Computed properties of YMoC2 (P63/mmc)

YMoC2 was built from ScMoC2 (P63/mmc; itself a constructed crystal) by replacing Sc by Y.

Our DFT code relaxed the cell in r2SCAN, with our DFT code's soft PAW datasets, plane waves to 500 eV, Gaussian smearing of 0.1 eV. A copy was also relaxed with the hybrid HSE06 (our DFT code) and PBEsol (our DFT code).

Computing times, on virtual CPUs of a shared AMD EPYC server
Method | k-points | One run
r2SCAN (our DFT code) | 13×13×3 | 25 s on 1 CPU
r2SCAN (VASP) | 13×13×3 | not given
PBEsol (our DFT code) | 13×13×3 | 16 s on 1 CPU
r2SCAN+SOC (our DFT code) | 13×13×3 | 54 s on 1 CPU
HSE06 (our DFT code) | 11×11×3 | 32 s on 4 CPUs
HSE12+SOC (our DFT code) | 11×11×3 | 2.5 min on 12 CPUs
PBEsol+DMFT (w2dynamics) | 16×16×4 | not given
One run is the wall time to compute the 8-atom cell from scratch, at fixed geometry with those k-points, plus any analysis of its bands, orbitals and charges, which differs between methods. DMFT's k-points and times are for primitive cells, which can have fewer atoms, and one run covers its bands and all the iterations of its loop.

The formation energy's elemental references include diamond-cubic C. HSE06 tends to make a metal's bands too wide and its moments too large, so a GGA is often nearer to measurement. The density of states is a broadened average over interpolated bands, and can be 20% or more from the value at the Fermi level itself.

The crystal is hexagonal (P63/mmc). Its primitive cell in fractional coordinates:
a, b, c = 3.254, 3.254, 10.905 Å; α, β, γ = 90°, 90°, 120°
C 0.3333 0.6667 0.6466
C 0.6667 0.3333 0.3534
C 0.6667 0.3333 0.1466
C 0.3333 0.6667 0.8534
Y 0 0 0
Y 0 0 0.5
Mo 0.3333 0.6667 0.25
Mo 0.6667 0.3333 0.75

At 0 K, PBEsol finds an imaginary vibration in a supercell of 400 atoms, which may only come from too few k-points, though SG4 in the program VASP finds no imaginary vibration at the zone centre.

Property | Method and value
Formation energy (eV/atom) | r2SCAN gives −0.324, HSE06 gives −0.226, PBEsol gives −0.277
Volume per atom (Å³) | r2SCAN gives 12.50, HSE06 gives 12.28, PBEsol gives 12.21
Bulk modulus (GPa) | HSE06 gives 238, PBEsol gives 233
Density of states at E_F (states/eV per atom) | r2SCAN gives 0.41, HSE06 gives 0.35, PBEsol gives 0.41
Shear modulus (GPa) | HSE06 gives 130, PBEsol gives 130
Debye temperature from elasticity (K) | HSE06 gives 616, PBEsol gives 615

It has no band gap in r2SCAN, and the states at the Fermi level are mainly Mo d and C p. It has none in HSE06 or HSE12+SOC either. Dynamical mean-field theory (PBEsol+DMFT in w2dynamics; U = 3.2 eV and J = 0.53 eV on Mo d) describes the paramagnet at 600 K. Such results depend on U and J. The paramagnet is a Fermi liquid. It has a mass enhancement of 1.0 and no large unscreened d moment.